Relaxed structures from a DFT study of N on O's site in ZrSiO4 (I41/amd)

They can include metastable forms, forms that only their symmetry keeps from distorting, and reference structures, such as a clean host or a free molecule. Many lattices were held, and may come from another functional. Learned potentials proposed many of the starting structures, and made any amorphous part.

A supercell with the defect (1 N, 119 O, 30 Si and 30 Zr atoms, net moment 1 μB), relaxed in HSE06:
180
Lattice="-9.9342 3.3114 -8.982 3.3114 9.9342 8.982 9.9342 -3.3114 -8.982" pbc="T T T"
O -0.002 0.437 -16.796
Si -0.003 1.652 -15.716
O -1.22 1.652 -14.638
O 1.213 1.651 -14.638
Zr -3.313 1.654 -14.22
O 3.31 -0.44 -13.804
O -0.001 3.749 -13.143
Zr -0.004 1.653 -12.723
O -4.529 1.656 -12.306
O -2.097 1.654 -12.306
O 2.085 1.653 -12.306
O 2.095 4.967 -11.65
Zr 6.621 -1.654 -11.225
Si -3.313 1.656 -11.227
Si 3.301 1.653 -11.228
Zr 0.002 4.967 -11.228
O -0.004 0.437 -10.809
O -6.622 2.874 -10.809
O -0.003 2.871 -10.809
O 3.306 2.871 -10.153
O 3.313 7.062 -10.153
O 3.306 0.437 -10.15
O -3.311 2.874 -10.15
Si -0.003 1.654 -9.731
Si 6.612 1.655 -9.727
Zr -3.311 4.968 -9.731
Zr 3.315 4.966 -9.737
O 5.403 -1.659 -9.309
O 7.836 -1.66 -9.309
O -5.406 4.964 -9.311
O -1.215 4.967 -9.315
O 1.22 4.965 -9.315
O 5.41 4.97 -9.314
O -1.219 1.653 -8.651
O 1.214 1.653 -8.654
O 1.219 8.28 -8.652
O 5.398 1.654 -8.647
Si 6.62 -1.658 -8.231
Zr -3.311 1.659 -8.232
Zr 3.308 1.655 -8.235
Si -6.625 4.968 -8.234
Si 0.003 4.966 -8.237
Zr 3.314 8.276 -8.236
O 3.312 -0.439 -7.815
O 3.327 3.748 -7.829
O -3.313 3.751 -7.817
O -3.315 6.184 -7.817
O 3.327 6.184 -7.829
O 6.621 -0.442 -7.152
O 0 3.746 -7.164
O -6.628 3.751 -7.156
O 6.631 3.751 -7.157
O -6.628 6.185 -7.157
O 0.002 6.187 -7.164
O 6.631 6.186 -7.157
Si 3.325 4.966 -6.752
Zr 0 1.657 -6.739
Zr 6.619 1.655 -6.735
Si -3.317 4.968 -6.737
Zr 0.002 8.277 -6.74
O -4.526 1.656 -6.319
O -2.092 1.662 -6.314
O 2.093 1.657 -6.321
O 4.527 1.655 -6.316
O 8.718 1.656 -6.315
O -4.528 8.279 -6.32
O -2.093 8.273 -6.315
O 2.094 8.276 -6.321
O 4.529 8.278 -6.319
O -4.54 4.967 -5.665
O -2.106 4.968 -5.656
O 2.108 4.966 -5.688
O 4.549 4.966 -5.677
O 8.726 4.97 -5.657
Zr -0.002 4.967 -5.252
Si -3.311 1.657 -5.238
Si 3.308 1.654 -5.241
Si 9.936 1.655 -5.237
Zr -6.63 4.967 -5.241
Zr 6.641 4.967 -5.244
Si -3.312 8.279 -5.239
Si 3.31 8.279 -5.242
O 0.003 0.445 -4.821
O 6.622 0.438 -4.821
O 0.008 2.883 -4.806
O 6.627 2.872 -4.822
O -6.624 7.062 -4.824
O 0.009 7.05 -4.806
O 6.627 7.061 -4.822
O 0.002 9.489 -4.821
O 3.307 0.44 -4.161
O -3.319 2.872 -4.159
O 3.31 2.874 -4.166
O 9.938 2.873 -4.161
O -3.319 7.064 -4.16
O 3.312 7.06 -4.167
O -3.312 9.497 -4.163
O 3.307 9.493 -4.161
Zr 3.365 4.967 -3.768
Si -0.001 1.657 -3.737
Si 6.625 1.656 -3.743
Zr -3.333 4.967 -3.746
Zr 9.945 4.969 -3.741
Si -6.623 8.279 -3.746
Si 0 8.277 -3.738
Si 6.624 8.278 -3.743
O -5.419 4.965 -3.327
O -1.273 4.967 -3.305
N 1.225 4.968 -3.326
O 5.439 4.967 -3.329
O 7.861 4.967 -3.32
O -1.219 1.652 -2.662
O 1.215 1.667 -2.658
O 5.407 1.658 -2.665
O 7.841 1.656 -2.665
O -5.407 8.28 -2.666
O -1.219 8.282 -2.664
O 1.216 8.267 -2.658
O 5.406 8.277 -2.666
O 7.839 8.277 -2.663
Zr 3.313 1.659 -2.243
Si -0.077 4.967 -2.211
Si 6.646 4.967 -2.243
Zr -3.312 8.278 -2.245
Zr 3.314 8.274 -2.244
O -3.329 3.748 -1.82
O 3.336 3.746 -1.83
O 9.941 3.75 -1.825
O -3.328 6.186 -1.82
O 3.337 6.189 -1.83
O 9.939 6.184 -1.826
O -3.311 10.375 -1.828
O 6.633 3.75 -1.166
O 6.631 6.183 -1.165
O -0.002 10.375 -1.166
O -0.054 3.743 -1.147
O -0.055 6.192 -1.147
Si 3.31 4.967 -0.758
Zr -0.005 1.652 -0.742
Si 9.937 4.968 -0.748
Zr -0.002 8.283 -0.743
Zr 6.623 8.278 -0.748
Si -3.31 11.591 -0.75
O 2.093 1.66 -0.331
O -2.093 8.284 -0.331
O 2.095 8.275 -0.329
O 4.53 8.282 -0.329
O -2.107 4.966 0.338
O 2.086 4.968 0.315
O 4.523 4.967 0.331
O 8.719 4.969 0.331
O -4.526 11.591 0.329
O -2.093 11.592 0.329
Zr 6.621 4.966 0.749
Si -3.308 8.28 0.747
Si 3.312 8.279 0.748
Zr -0.008 4.967 0.761
O -0.001 2.871 1.175
O 0.005 7.064 1.174
O 6.622 7.06 1.168
O 0.005 9.498 1.169
O 3.313 7.063 1.826
O 9.932 7.059 1.83
O 3.312 9.497 1.827
Zr 3.312 4.968 2.239
Si 0.008 8.282 2.247
Si 6.624 8.278 2.245
Zr -3.31 11.591 2.244
O 1.217 4.967 2.664
O 1.224 8.283 3.325
O 5.407 8.28 3.323
O 7.84 8.278 3.324
Zr 3.316 8.28 3.742
O 3.313 6.185 4.158
O 0.002 10.373 4.821
Zr 6.624 8.279 5.24
O 2.1 8.281 5.657
O 4.531 8.281 5.657
Si 3.315 8.28 6.736
O 3.314 9.495 7.815
